Relaxed structures: CaSc4Zn5

Films of CaSc4Zn5 with (110) faces were cut to different thicknesses. Each has the bulk's composition, and bare surfaces. The in-plane lattice was held at the bulk's, and all atoms relaxed.

The (110) surface of CaSc4Zn5 (P4/mmm), 4.7 Å film, relaxed in r2SCAN:
20
Lattice="16.9898 0 0 0 4.7847 0 0 0 15.3708" pbc="T T F"
Ca 0 2.392 6.129
Sc 6.918 2.392 6.404
Sc 10.072 2.392 6.404
Zn 5.343 0 6.621
Zn 8.495 0 6.609
Zn 11.647 0 6.621
Sc 3.669 2.392 6.555
Sc 13.321 2.392 6.555
Zn 1.952 0 6.763
Zn 15.038 0 6.763
Zn 1.952 2.392 8.608
Zn 15.038 2.392 8.608
Sc 3.669 0 8.816
Sc 13.321 0 8.816
Zn 5.343 2.392 8.75
Zn 8.495 2.392 8.762
Zn 11.647 2.392 8.75
Sc 6.918 0 8.967
Sc 10.072 0 8.967
Ca 0 0 9.241

The (110) surface of CaSc4Zn5 (P4/mmm), 4.7 Å film, relaxed in PBEsol:
20
Lattice="16.8266 0 0 0 4.7415 0 0 0 15.3708" pbc="T T F"
Ca 0 2.371 6.18
Sc 6.88 2.371 6.335
Sc 9.947 2.371 6.335
Sc 3.692 2.371 6.553
Sc 13.135 2.371 6.553
Zn 5.376 0 6.662
Zn 8.413 0 6.664
Zn 11.451 0 6.662
Zn 1.965 0 6.794
Zn 14.861 0 6.794
Zn 1.965 2.371 8.577
Zn 14.861 2.371 8.577
Zn 5.376 2.371 8.708
Zn 8.413 2.371 8.707
Zn 11.451 2.371 8.708
Sc 3.692 0 8.818
Sc 13.135 0 8.818
Sc 6.88 0 9.036
Sc 9.947 0 9.036
Ca 0 0 9.191

The (110) surface of CaSc4Zn5 (P4/mmm), 7.1 Å film, relaxed in r2SCAN:
30
Lattice="16.9898 0 0 0 4.7847 0 0 0 17.7415" pbc="T T F"
Ca 0 2.392 6.032
Zn 2.076 0 6.528
Zn 8.495 0 6.533
Zn 14.914 0 6.528
Sc 6.866 2.392 6.506
Sc 10.124 2.392 6.506
Zn 5.212 0 6.573
Zn 11.778 0 6.573
Sc 3.59 2.392 6.565
Sc 13.4 2.392 6.565
Ca 0 0 8.871
Sc 3.578 0 8.871
Sc 6.87 0 8.871
Sc 10.12 0 8.871
Sc 13.412 0 8.871
Zn 1.988 2.392 8.871
Zn 5.277 2.392 8.871
Zn 8.495 2.392 8.871
Zn 11.713 2.392 8.871
Zn 15.002 2.392 8.871
Zn 2.076 0 11.214
Zn 5.212 0 11.169
Zn 8.495 0 11.208
Zn 11.778 0 11.169
Zn 14.914 0 11.214
Sc 3.59 2.392 11.176
Sc 6.866 2.392 11.236
Sc 10.124 2.392 11.236
Sc 13.4 2.392 11.176
Ca 0 2.392 11.709

The (110) surface of CaSc4Zn5 (P4/mmm), 7.1 Å film, relaxed in PBEsol:
30
Lattice="16.8266 0 0 0 4.7415 0 0 0 17.7415" pbc="T T F"
Ca 0 2.371 6.068
Sc 6.801 2.371 6.525
Sc 10.025 2.371 6.525
Zn 2.043 0 6.558
Zn 5.169 0 6.598
Zn 8.413 0 6.564
Zn 11.658 0 6.598
Zn 14.784 0 6.558
Sc 3.559 2.371 6.588
Sc 13.267 2.371 6.588
Ca 0 0 8.871
Sc 3.538 0 8.871
Sc 6.802 0 8.871
Sc 10.024 0 8.871
Sc 13.289 0 8.871
Zn 1.959 2.371 8.871
Zn 5.229 2.371 8.871
Zn 8.413 2.371 8.871
Zn 11.597 2.371 8.871
Zn 14.868 2.371 8.871
Zn 5.169 0 11.143
Zn 11.658 0 11.143
Zn 2.043 0 11.184
Zn 8.413 0 11.177
Zn 14.784 0 11.184
Sc 3.559 2.371 11.153
Sc 6.801 2.371 11.217
Sc 10.025 2.371 11.217
Sc 13.267 2.371 11.153
Ca 0 2.371 11.674
